Relaxed structures from a DFT study of the aqueous equilibrium [Zn(H2O)6]²⁺ + C3H6NO2⁻ ⇌ [Zn(C3H6NO2)(H2O)4]⁺ + 2 H2O; ligand, in any protonation state: L-alaninate

They can include metastable forms and fragments. Learned potentials proposed many of the starting structures.

A dissolved species (3 C, 14 H, 1 N, 6 O and 1 Zn atoms, charge +1, singlet), relaxed in B3LYP-D4 in a continuum of water:
25
pbc="F F F"
Zn 0.778 0.174 0.416
N -0.988 -0.957 0.2
C -1.457 -0.867 -1.201
C -2.541 0.206 -1.341
C -0.283 -0.542 -2.15
O 0.761 -0.004 -1.644
O -0.428 -0.785 -3.363
H -1.736 -0.704 0.848
H -0.733 -1.922 0.425
H -1.869 -1.836 -1.523
H -2.888 0.264 -2.381
H -3.402 -0.042 -0.701
H -2.156 1.194 -1.044
O 2.015 -1.64 0.628
O 2.57 1.351 0.311
O 0.923 0.207 2.565
O -0.214 2.102 0.545
H 2.822 -1.513 1.153
H 2.323 -1.968 -0.232
H 3.197 1.193 1.035
H 3.075 1.19 -0.503
H 0.856 -0.67 2.977
H 0.236 0.743 2.993
H -1.117 2.072 0.901
H 0.255 2.757 1.087

A dissolved species (3 C, 12 H, 1 N, 5 O and 1 Zn atoms, charge +1, singlet), relaxed in B3LYP-D4 in a continuum of water:
22
pbc="F F F"
Zn 0.387 -0.644 -0.69
N -1.363 0.236 0.054
C -1.014 1.607 0.49
C -0.585 1.605 1.959
C 0.135 2.157 -0.38
O 0.906 1.299 -0.944
O 0.289 3.387 -0.457
H -1.823 -0.278 0.809
H -2.036 0.272 -0.717
H -1.875 2.281 0.361
H 0.286 0.948 2.112
H -0.318 2.622 2.28
H -1.411 1.247 2.592
O 0.963 -1.695 1.006
O -0.563 -1.86 -2.088
O 2.2 -1.184 -1.645
H 1.515 -2.481 0.857
H 0.253 -1.976 1.607
H -0.024 -2.561 -2.491
H -1.387 -2.289 -1.803
H 2.947 -0.604 -1.424
H 2.519 -2.088 -1.487

A dissolved species (3 C, 16 H, 1 N, 7 O and 1 Zn atoms, charge +1, singlet), relaxed in B3LYP-D4 in a continuum of water:
28
pbc="F F F"
Zn -0.532 0.661 0.515
N 0.945 0.293 -0.945
C 1.233 -1.103 -1.383
C 1.993 -1.853 -0.302
C -0.111 -1.741 -1.809
O -0.786 -1.095 -2.662
O -0.48 -2.81 -1.258
H 0.655 0.84 -1.76
H 1.819 0.722 -0.628
H 1.853 -1.061 -2.296
H 2.94 -1.337 -0.081
H 2.23 -2.872 -0.638
H 1.41 -1.922 0.629
O -0.204 2.805 0.277
O 0.807 0.616 2.204
O -2.076 1.253 1.893
O -1.122 -1.337 1.062
O -2.093 0.683 -0.998
H -0.382 3.331 1.073
H 0.673 3.091 -0.026
H 1.532 1.259 2.138
H 1.244 -0.248 2.29
H -1.752 1.719 2.682
H -2.754 1.834 1.512
H -0.972 -2.024 0.374
H -2.07 -1.372 1.265
H -2.218 1.562 -1.388
H -1.781 0.107 -1.737

A dissolved species (3 C, 16 H, 1 N, 7 O and 1 Zn atoms, charge +1, singlet), relaxed in B3LYP-D4 in a continuum of water:
28
pbc="F F F"
Zn -1.178 0.645 0.717
N 1.881 -1.129 0.206
C 2.031 -0.49 -1.132
C 2.487 -1.496 -2.185
C 0.698 0.176 -1.505
O -0.357 -0.334 -1.007
O 0.727 1.181 -2.246
H 1.274 -1.956 0.154
H 2.791 -1.433 0.568
H 2.781 0.304 -1.016
H 2.62 -0.989 -3.151
H 1.742 -2.298 -2.306
H 3.448 -1.945 -1.892
O 0.611 0.696 1.585
O -3.145 0.545 -0.182
O -2.188 1.7 2.312
O -1.009 2.497 -0.437
O -1.779 -1.299 1.553
H 1.413 -0.415 0.902
H 0.553 0.555 2.541
H -3.15 0.83 -1.11
H -3.511 -0.354 -0.191
H -1.802 1.55 3.191
H -3.13 1.483 2.405
H -0.524 3.189 0.04
H -0.449 2.277 -1.215
H -1.36 -1.464 2.413
H -1.475 -2.027 0.987

A dissolved species with 12 outer waters (3 C, 38 H, 1 N, 18 O and 1 Zn atoms, charge +1, singlet), relaxed in B3LYP-D4 in a continuum of water:
61
pbc="F F F"
Zn -0.006 -0.084 -0.249
N -1.589 -1.154 -1.169
C -1.863 -0.601 -2.513
C -3.059 0.354 -2.485
C -0.614 0.109 -3.068
O 0.356 0.324 -2.271
O -0.601 0.452 -4.272
H -2.448 -1.2 -0.612
H -1.261 -2.118 -1.25
H -2.084 -1.419 -3.218
H -3.25 0.756 -3.49
H -3.96 -0.182 -2.15
H -2.876 1.193 -1.799
O 1.401 -1.824 -0.379
O 1.746 1.15 0.205
O -0.108 -0.625 1.797
O -1.163 1.708 0.034
H 2.03 -1.718 0.368
H 1.935 -1.714 -1.211
H 2.434 0.612 0.64
H 2.151 1.564 -0.601
H -0.62 -1.462 1.938
H -0.507 0.059 2.4
H -2.003 1.498 0.52
H -0.684 2.325 0.626
O -1.512 -2.937 1.943
H -1.055 -3.455 1.227
H -1.493 -3.489 2.738
O 2.643 -0.932 1.926
H 3.1 -1.366 2.66
H 1.697 -0.859 2.186
O 0.542 2.986 1.851
H 1.176 2.432 1.339
H 0.884 3.892 1.829
O -1.104 1.331 3.353
H -0.527 2.045 3.006
H -0.922 1.253 4.319
O 4.773 0.408 -2.077
H 5.082 0.251 -1.173
H 4.163 1.182 -2.008
O -3.281 1.109 1.618
H -2.662 1.151 2.379
H -3.46 0.149 1.479
O 1.551 2.209 -4.421
H 2.151 1.914 -5.122
H 0.81 1.55 -4.421
O 2.615 -1.228 -2.715
H 3.43 -0.716 -2.504
H 1.906 -0.552 -2.763
O -0.193 -4.02 -0.138
H 0.481 -3.305 -0.253
H 0.311 -4.838 -0.011
O -0.676 0.977 6.05
H 0.261 0.922 6.295
H -1.03 1.692 6.603
O -3.697 -1.554 1.052
H -2.995 -2.133 1.434
H -4.539 -1.979 1.273
O 2.818 2.342 -1.996
H 2.34 2.289 -2.866
H 3.059 3.274 -1.883
